Relaxed structures: amorphous Al40.5La36Si16.5Ta7 oxide

A learned potential made each cell by melting and quenching, and set its density. DFT then relaxed only the atoms.

A cell of the glass (Al13La11O51Si5Ta2), relaxed in r2SCAN:
82
Lattice="10.4631 0 0 0 10.4631 0 0 0 10.4631" pbc="T T T"
Al 2.323 0.836 0.309
La 0.704 8.414 0.527
Al 5.906 3.873 0.717
O 5.349 8.039 0.681
Al 3.693 8.522 0.736
O 6.425 5.68 0.782
O 5.309 1.948 1.078
O 9.46 6.869 1.112
O 4.167 4.145 1.289
Al 9.105 3.142 1.352
O 7.417 3.412 1.573
O 10.333 4.4 1.573
O 2.788 1.126 1.958
O 9.282 1.524 2.051
O 2.665 8.758 2.128
Al 3.852 2.578 2.211
Si 10.151 5.887 2.222
Ta 5.857 6.776 2.225
O 1.138 6.63 2.4
O 7.158 7.988 2.727
O 0.684 10.184 2.91
La 6.72 1.495 3
O 4.112 6.745 2.955
O 2.447 3.367 3.238
Si 10.02 0.785 3.306
Al 2.559 10.25 3.281
O 6.329 5.419 3.534
Al 2.484 7.339 3.471
O 4.532 10.178 3.493
O 4.932 2.723 3.617
O 9.262 5.784 3.563
O 8.818 0.154 4.21
O 0.159 2.055 4.201
Al 7.869 4.918 4.244
Si 1.74 2.498 4.401
O 7.862 3.204 4.481
La 4.252 4.683 4.568
O 2.525 8.82 4.61
O 2.481 1.069 4.702
O 2.372 6.06 4.744
La 8.147 8.17 4.916
Ta 4.915 9.93 5.289
O 6.354 0.6 5.381
O 5.736 8.309 5.574
O 7.84 5.93 5.689
O 1.763 3.359 5.798
La 8.445 1.792 6.125
O 10.166 7.688 6.098
Al 2.253 8.959 6.349
La 0.987 5.763 6.491
O 5.72 4.558 6.818
O 3.695 10 6.831
O 8.522 9.617 7.15
O 0.982 9.876 7.139
Al 7.32 5.269 7.2
O 2.533 7.461 7.193
La 2.084 1.616 7.405
Al 10.103 8.777 7.466
O 4.263 2.553 7.57
O 8.576 4.08 7.558
O 7.129 1.235 8.032
O 10.165 1.807 8.021
Si 4.878 3.96 8.09
O 6.843 6.494 8.348
La 4.499 7.458 8.327
Si 7.591 10.2 8.369
O 3.789 5.095 8.52
Al 9.818 3.504 8.609
O 0.785 4.475 8.622
O 6.305 9.311 8.763
O 9.964 7.98 9.01
La 5.1 1.15 9.396
O 5.794 3.591 9.396
Al 9.795 1.07 9.665
O 8.535 10.3 9.716
O 2.689 2.206 9.763
O 9.393 2.731 10.144
La 7.737 7.542 10.091
O 3.412 9.98 10.215
O 2.802 7.252 10.289
O 0.713 0.302 10.366
La 2.325 4.773 10.435

A cell of the glass (Al13La11O51Si5Ta2), relaxed in r2SCAN:
82
Lattice="10.4631 0 0 0 10.4631 0 0 0 10.4631" pbc="T T T"
O 7.35 7.019 0.182
O 9.676 7.911 0.35
O 3.108 1.103 0.436
O 0.688 1.834 0.622
Al 10.457 6.397 0.658
O 2.397 3.911 1.004
Ta 3.884 9.841 1.097
La 9.792 10.178 1.076
O 8.604 2.127 1.179
Al 7.046 1.267 1.432
Al 2.162 2.178 1.458
O 9.264 5.301 1.466
Al 7.938 6.493 1.744
O 4.717 8.152 1.709
O 2.18 9.329 1.717
O 1.222 6.692 1.837
O 7.557 10.145 1.943
O 6.608 5.495 2.343
O 4.755 0.196 2.551
O 6.469 2.425 2.587
Al 1.552 8.119 2.819
O 8.227 7.572 3.082
O 2.235 2.197 3.182
La 8.426 3.513 3.187
La 1.985 4.931 3.196
O 4.277 4.558 3.335
O 0.193 9.093 3.447
La 6.192 8.949 3.565
Si 5.676 5.315 3.67
La 4.715 2.188 3.986
O 2.397 7.282 4.09
Al 9.318 8.269 4.271
O 0.222 4.097 4.449
O 5.363 6.678 4.467
O 6.559 4.244 4.602
O 9.004 1.567 4.67
La 0.903 1.068 4.924
O 8.251 9.483 4.973
O 6.389 0.823 5.146
Si 7.956 0.564 5.44
O 9.818 7.093 5.454
O 3.255 1.092 5.709
La 3.399 6.955 6.03
O 4.084 3.695 6.178
Al 0.458 4.313 6.186
O 7.444 6.55 6.441
O 5.416 8.573 6.399
O 1.364 2.796 6.51
Si 9.084 6.482 6.742
La 6.346 4.171 6.927
O 9.347 4.848 6.873
O 1.56 5.518 6.882
O 0.323 10.09 6.87
O 8.16 0.686 7.063
Ta 3.175 2.309 7.125
Si 6.239 7.403 7.138
O 5.217 6.208 7.603
O 2.092 7.904 7.98
Al 9.591 0.235 8.122
O 5.017 2.189 8.08
O 9.342 7.263 8.118
Al 1.559 9.566 8.053
O 2.562 0.621 8.163
La 6.082 10.378 8.333
Al 1.509 6.273 8.493
O 6.786 8.07 8.504
O 10.276 1.8 8.637
O 2.418 3.053 9.007
O 7.187 3.599 9.036
O 8.495 9.836 9.304
Al 1.458 1.314 9.5
O 2.942 5.708 9.452
Al 8.42 8.005 9.477
O 0.715 10.069 9.51
Al 5.741 2.79 9.631
O 0.373 5.557 9.645
O 4.509 9.261 9.824
La 9.4 3.487 9.86
Si 3.074 4.184 10.004
O 4.684 4.053 10.189
La 5.1 6.925 10.226
O 6.131 1.277 10.386

A cell of the glass (Al11La11O48Si5Ta2), relaxed in r2SCAN:
77
Lattice="10.2961 0 0 0 10.2961 0 0 0 10.2961" pbc="T T T"
Al 8.936 3.073 0.098
La 2.525 3.413 0.135
O 8.448 9.111 0.154
O 7.228 3.603 0.442
Al 5.764 2.603 0.558
O 5.21 6.93 0.72
O 6.405 0.948 0.837
O 2.265 5.563 0.773
O 2.623 0.835 0.933
O 0.079 3.165 1.08
O 3.065 8.109 1.649
O 4.655 3.202 1.778
Al 8.706 8.455 1.896
O 8.013 6.848 2.007
Si 4.445 7.348 2.091
O 0.12 8.334 2.197
O 9.778 0.832 2.611
La 1.395 6.448 2.634
Al 10.227 2.525 2.694
La 1.626 10.015 2.732
O 4.127 5.996 2.946
La 5.528 0.316 2.978
Al 4.698 4.338 3.14
O 5.282 8.327 3.07
O 7.775 9.32 3.113
O 1.488 2.32 3.45
O 8.971 3.285 3.552
Al 8.619 0.374 3.833
O 6.324 4.437 3.761
O 7.222 1.44 4.082
O 3.588 1.059 4.209
O 3.5 3.81 4.304
La 6.877 6.913 4.312
O 2.397 8.237 4.325
Si 2.717 2.404 4.502
O 0.706 5.323 4.596
Ta 7.539 3.283 4.805
O 9.443 7.425 5.15
O 8.294 5.155 5.297
O 9.48 10.265 5.295
Si 9.754 5.859 5.485
O 5.069 6.418 5.941
Ta 2.989 8.712 6.007
O 2.238 2.533 6.077
O 6.016 2.871 6.065
O 7.288 8.519 6.193
Al 9.011 8.802 6.17
O 8.689 2.693 6.323
O 4.721 9.534 6.331
O 1.999 10.159 6.444
La 2.479 5.047 6.463
O 0.015 5.732 6.975
La 0.117 1.291 7.122
O 2.457 7.405 7.185
Al 6.113 9.039 7.359
La 4.06 1.309 7.453
Si 5.406 6.194 7.507
O 9.599 9.252 7.765
La 7.1 3.144 8.013
O 6.774 5.45 7.951
O 4.144 5.438 8.212
O 5.522 7.656 8.285
O 6.563 0.099 8.366
O 1.579 4.557 8.601
Al 0.039 5.403 8.673
O 1.91 1.486 8.829
O 3.539 9.767 9.036
O 9.073 4.328 9.181
O 4.899 2.603 9.301
Al 9.893 8.634 9.375
O 8.663 1.58 9.46
O 9.883 6.892 9.52
La 3.204 7.274 9.566
Si 2.29 0.184 9.775
Al 7.494 0.279 9.864
O 1.107 9.363 9.907
La 7.381 6.129 10.265

A cell of the glass (Al13La11O51Si5Ta2), relaxed in r2SCAN:
82
Lattice="10.4631 0 0 0 10.4631 0 0 0 10.4631" pbc="T T T"
O 2.605 7.778 0.026
O 2.653 2.674 0.14
O 5.194 2.897 0.138
O 6.48 5.318 0.465
O 7.622 7.943 0.5
La 4.72 6.902 0.931
Al 9.271 7.441 1.114
O 2.066 10.075 1.241
O 8.017 0.157 1.278
O 8.004 3.17 1.274
Si 2.004 8.471 1.405
O 5.262 9.408 1.363
La 4.056 1.093 1.606
O 0.508 7.848 1.62
Ta 6.213 3.9 1.658
Al 9.584 3.988 1.662
O 1.837 5.028 1.914
O 9.102 5.801 1.855
Ta 7.049 9.129 1.927
Al 8.461 1.632 1.998
O 10.167 2.073 1.959
O 4.405 4.562 2.111
O 6.01 2.098 2.629
O 2.917 7.893 2.619
O 8.621 8.097 2.8
Si 2.983 4.337 2.896
O 6.189 7.412 2.967
O 2.786 2.747 3.211
Al 7.725 6.396 3.16
O 6.928 4.75 3.251
O 10.098 4.055 3.397
La 0.571 6.256 3.648
O 6.774 10.011 3.723
O 3.878 0.464 3.817
O 8.396 1.763 3.796
Al 10.174 2.314 3.947
Al 6.663 1.282 4.053
O 0.902 0.969 4.263
O 3.025 5.187 4.265
La 4.373 8.749 4.391
Al 2.621 1.51 4.581
O 8.523 6.348 4.769
O 0.961 8.31 5.192
La 8.159 8.721 5.53
Al 0.948 10.103 5.502
O 6.223 1.741 5.65
La 7.938 4.174 5.603
O 10.077 2.974 5.679
O 2.56 0.16 6.04
O 2.464 2.71 6.049
O 1.117 5.511 6.072
O 5.86 9.16 6.105
Al 0.982 3.75 6.401
Al 1.543 7.183 6.441
O 9.933 10.26 6.378
La 4.032 4.932 6.504
O 3.298 7.285 6.518
Al 6.064 0.374 6.803
O 6.191 5.275 6.755
Al 3.115 1.418 7.448
O 7.596 0.091 7.506
O 8.817 7.718 7.59
O 4.629 0.496 7.743
Al 9.223 0.353 7.89
O 1.033 7.697 8.041
O 8.574 4.339 8.083
O 3.819 2.975 8.181
O 0.765 3.862 8.163
La 3.65 8.887 8.331
Si 10.007 8.098 8.625
O 2.176 0.557 8.674
O 9.566 1.889 8.724
Si 9.742 3.515 8.798
La 7.165 6.321 8.779
O 9.933 9.658 9.087
O 5.238 7.497 9.193
O 3.654 5.016 9.687
Si 3.86 3.384 9.756
O 9.823 7.051 9.877
La 1.44 5.588 10.072
La 0.835 1.123 10.364
O 10.103 3.944 10.368

A cell of the glass (Al12La11O52Si5Ta3), relaxed in r2SCAN:
83
Lattice="10.5244 0 0 0 10.5244 0 0 0 10.5244" pbc="T T T"
O 5.017 2.35 0.117
O 4.093 7.066 0.245
Si 4.565 5.48 0.289
Al 1.84 0.44 0.537
O 2.74 9.439 0.695
O 0.157 0.354 0.939
O 3.364 4.673 1.071
O 5.927 5.231 1.181
O 2.481 1.804 1.541
O 7.3 2.569 1.614
Al 3.479 8.1 1.563
Al 4.246 2.141 1.677
O 0.672 5.471 1.803
O 9.467 8.354 1.916
O 8.558 5.078 1.954
Al 7.007 4.199 2.168
La 7.355 7.318 2.153
O 10.243 3.08 2.303
O 7.181 9.776 2.45
O 4.848 0.618 2.46
La 8.936 0.98 2.586
Si 10.008 4.675 2.605
Al 2.577 5.241 2.587
O 2.518 7.047 2.57
O 4.916 8.433 2.576
Al 1.335 2.451 2.775
Si 5.671 9.83 2.95
O 4.539 2.876 3.265
La 0.411 7.692 3.483
O 1.935 3.874 3.567
O 0.719 1.16 3.788
O 6.694 4.499 3.886
O 3.933 5.502 3.956
O 2.27 9.254 3.954
O 9.987 5.162 4.172
Al 4.812 1.262 4.291
O 7.573 7.447 4.554
O 5.536 10.071 4.564
O 8.281 0.961 4.702
Ta 4.923 4.144 4.819
O 3.251 1.05 4.965
Ta 1.657 0.129 5.14
La 3.746 7.78 5.077
O 0.01 9.379 5.339
O 5.797 2.288 5.353
O 1.561 6.899 5.704
La 8.121 5.55 5.826
La 8.109 9.299 5.817
Al 7.377 1.806 5.923
O 3.577 3.628 6.128
La 1.331 4.002 6.083
O 5.703 5.16 6.272
O 1.19 1.471 6.622
O 8.247 3.128 6.646
O 2.329 9.338 6.645
O 9.506 7.356 6.666
Ta 0.666 8.119 6.974
O 7.21 0.597 7.129
O 4.468 7.38 7.359
Al 5.349 5.952 7.826
O 9.661 4.524 8.101
O 7.048 6.273 8.141
Al 0.602 0.909 8.18
Si 8.791 3.137 8.22
O 0.054 9.729 8.155
O 7.521 8.866 8.277
O 1.915 3.995 8.359
La 3.691 2.593 8.505
O 1.433 7.331 8.528
O 4.891 0.104 8.602
O 9.773 1.909 8.617
Al 6.619 10.425 8.593
La 3.463 8.91 8.834
Si 7.671 7.405 9.092
O 7.525 3.163 9.236
O 4.709 5.029 9.227
O 2.006 0.894 9.329
O 9.231 7.157 9.503
La 0.533 5.486 9.651
O 7.345 0.51 10.093
La 9.296 9.472 10.28
Al 6.807 2.153 10.482
O 6.937 7.805 10.466

A cell of the glass (Al13La11O51Si5Ta2), relaxed in r2SCAN:
82
Lattice="10.4631 0 0 0 10.4631 0 0 0 10.4631" pbc="T T T"
La 4.622 2.359 0.012
O 6.852 7.068 0.033
O 3.306 8.039 0.114
La 9.259 9.671 0.183
O 8.742 5.25 0.355
O 6.845 9.804 0.732
O 1.594 10.15 0.693
Si 10.189 5.834 0.77
La 2.868 5.896 0.895
Al 1.859 1.366 1.284
O 10.039 7.389 1.289
O 8.647 1.236 1.432
O 6.606 3.049 1.391
O 0.592 5.038 1.896
La 6.562 5.764 1.933
O 3.392 1.599 2.211
Si 6.807 9.413 2.3
O 0.695 1.867 2.485
O 4.371 5.408 2.593
O 8.387 9.029 2.614
Ta 7.739 2.166 2.743
O 9.111 3.53 2.714
O 5.829 8.166 2.652
Al 9.439 7.675 2.935
Al 0.519 3.596 2.954
O 6.543 0.29 3.267
O 2.35 3.754 3.353
O 8.563 6.279 3.513
Si 3.164 2.312 3.684
O 7.081 3.901 3.924
O 0.163 8.367 4.006
O 2.549 6.746 4.064
Al 3.364 5.132 4.179
O 4.542 2.91 4.289
Al 8.74 4.646 4.268
O 8.426 1.401 4.407
La 0.277 0.374 4.521
O 0.004 4.087 4.637
O 2.384 1.356 4.716
La 4.637 8.052 4.72
Al 7.31 0.024 5.048
Al 5.7 3.986 4.96
Al 1.276 7.479 5.01
O 4.995 5.616 5.123
O 6.597 8.844 5.262
O 2.683 4.691 5.845
O 8.284 5.095 5.943
O 8.861 9.88 5.901
Al 0.939 4.759 5.974
O 2.058 8.701 6.036
O 0.343 6.448 6.086
La 8.336 7.525 6.38
O 6.734 0.792 6.58
O 6.06 3.522 6.633
O 0.173 0.933 6.781
Al 7.708 4.026 7.141
O 4.197 8.104 7.381
Ta 8.857 0.665 7.483
Al 5.742 1.94 7.505
O 8.562 2.561 7.488
Si 2.587 8.3 7.538
O 0.642 4.321 7.662
La 4.438 5.495 7.706
O 4.063 2.206 7.947
O 6.643 6.945 7.892
O 2.084 6.834 8.025
La 1.756 2.128 8.073
Al 0.483 6.021 8.264
O 9.32 6.742 8.466
O 8.169 9.565 8.503
O 2.12 9.44 8.633
O 7.348 4.582 8.743
O 6.481 1.789 9.111
O 9.751 1.013 9.226
Al 7.76 6.223 9.229
La 5.87 8.895 9.239
O 4.187 4.783 9.851
La 8.383 2.877 10.048
O 0.777 5.788 10.009
O 4.065 0.009 10.063
Si 2.775 9.512 10.192
O 2.116 2.349 10.328
